Relaxed structures from a DFT study of the Al vacancy on Al/Y-terminated D019 Al3Y(10-10)

They can include metastable forms and reference structures, such as a clean host or a free molecule. Learned potentials proposed many of the starting structures, and made any amorphous part.

A slab (Al47Y16), relaxed in r2SCAN with the first 32 atoms held:
63
Lattice="9.1376 -6.2992 0 9.1376 6.2992 0 0 0 24" pbc="T T F"
Y 3.427 0 6.5
Y 7.995 0 6.5
Y 12.564 0 6.5
Y 17.133 0 6.5
Al 7.995 -3.15 6.738
Al 12.564 -3.15 6.738
Al 7.995 3.15 6.738
Al 12.564 3.15 6.738
Al 10.28 -4.518 7.528
Al 5.711 -1.781 7.528
Al 10.28 -1.781 7.528
Al 14.849 -1.781 7.528
Al 5.711 1.781 7.528
Al 10.28 1.781 7.528
Al 14.849 1.781 7.528
Al 10.28 4.518 7.528
Al 7.995 -4.518 9.109
Al 3.427 -1.781 9.109
Al 7.995 -1.781 9.109
Al 12.564 -1.781 9.109
Al 3.427 1.781 9.109
Al 7.995 1.781 9.109
Al 12.564 1.781 9.109
Al 7.995 4.518 9.109
Al 5.711 -3.15 9.899
Al 10.28 -3.15 9.899
Al 5.711 3.15 9.899
Al 10.28 3.15 9.899
Y 1.142 0 10.137
Y 5.711 0 10.137
Y 10.28 0 10.137
Y 14.849 0 10.137
Y 7.991 -3.138 11.91
Y 12.568 -3.138 11.91
Y 7.992 3.137 11.91
Y 12.569 3.137 11.91
Al 3.415 0 12.171
Al 7.976 0 12.201
Al 12.584 -0.001 12.201
Al 17.145 -0.001 12.171
Al 5.688 -1.389 12.93
Al 10.28 -1.381 12.949
Al 14.872 -1.39 12.93
Al 5.688 1.389 12.93
Al 10.28 1.38 12.949
Al 14.872 1.388 12.93
Al 10.28 -4.904 12.989
Al 10.28 4.903 12.989
Al 7.995 -4.931 14.558
Al 3.427 -1.369 14.558
Al 8.001 -1.361 14.59
Al 12.559 -1.362 14.59
Al 3.427 1.37 14.558
Al 8.001 1.361 14.59
Al 12.559 1.36 14.591
Al 7.995 4.929 14.558
Al 5.698 0 15.342
Al 14.862 -0.001 15.342
Y 5.711 -3.15 15.416
Y 10.279 -3.119 15.425
Al 10.28 -0.001 15.398
Y 5.711 3.149 15.418
Y 10.281 3.118 15.425

A slab (Al47Y16), relaxed in r2SCAN with the first 32 atoms held:
63
Lattice="9.1376 -6.2992 0 9.1376 6.2992 0 0 0 24" pbc="T T F"
Y 3.427 0 6.5
Y 7.995 0 6.5
Y 12.564 0 6.5
Y 17.133 0 6.5
Al 7.995 -3.15 6.738
Al 12.564 -3.15 6.738
Al 7.995 3.15 6.738
Al 12.564 3.15 6.738
Al 10.28 -4.518 7.528
Al 5.711 -1.781 7.528
Al 10.28 -1.781 7.528
Al 14.849 -1.781 7.528
Al 5.711 1.781 7.528
Al 10.28 1.781 7.528
Al 14.849 1.781 7.528
Al 10.28 4.518 7.528
Al 7.995 -4.518 9.109
Al 3.427 -1.781 9.109
Al 7.995 -1.781 9.109
Al 12.564 -1.781 9.109
Al 3.427 1.781 9.109
Al 7.995 1.781 9.109
Al 12.564 1.781 9.109
Al 7.995 4.518 9.109
Al 5.711 -3.15 9.899
Al 10.28 -3.15 9.899
Al 5.711 3.15 9.899
Al 10.28 3.15 9.899
Y 1.142 0 10.137
Y 5.711 0 10.137
Y 10.28 0 10.137
Y 14.849 0 10.137
Y 8.012 -3.138 11.927
Y 12.564 -3.145 11.925
Y 12.564 3.142 11.938
Y 7.979 3.161 11.927
Al 3.427 -0.009 12.183
Al 8.005 0.008 12.173
Al 12.564 -0.021 12.213
Al 17.124 0.008 12.173
Al 10.271 -4.933 12.937
Al 5.718 -1.387 12.945
Al 10.277 -1.335 12.942
Al 14.851 -1.335 12.942
Al 5.72 1.366 12.937
Al 10.279 1.399 12.944
Al 14.849 1.399 12.944
Al 10.273 4.912 12.945
Al 8.014 -4.919 14.589
Al 3.427 -1.372 14.614
Al 7.979 -1.355 14.583
Al 3.427 1.353 14.587
Al 7.977 1.38 14.59
Al 8.012 4.944 14.584
Al 12.564 1.356 14.654
Y 5.724 -3.147 15.448
Y 10.325 -3.102 15.382
Al 1.143 0.005 15.374
Al 5.711 0.005 15.374
Al 10.229 0.024 15.358
Al 14.9 0.024 15.359
Y 5.666 3.197 15.382
Y 10.267 3.152 15.448
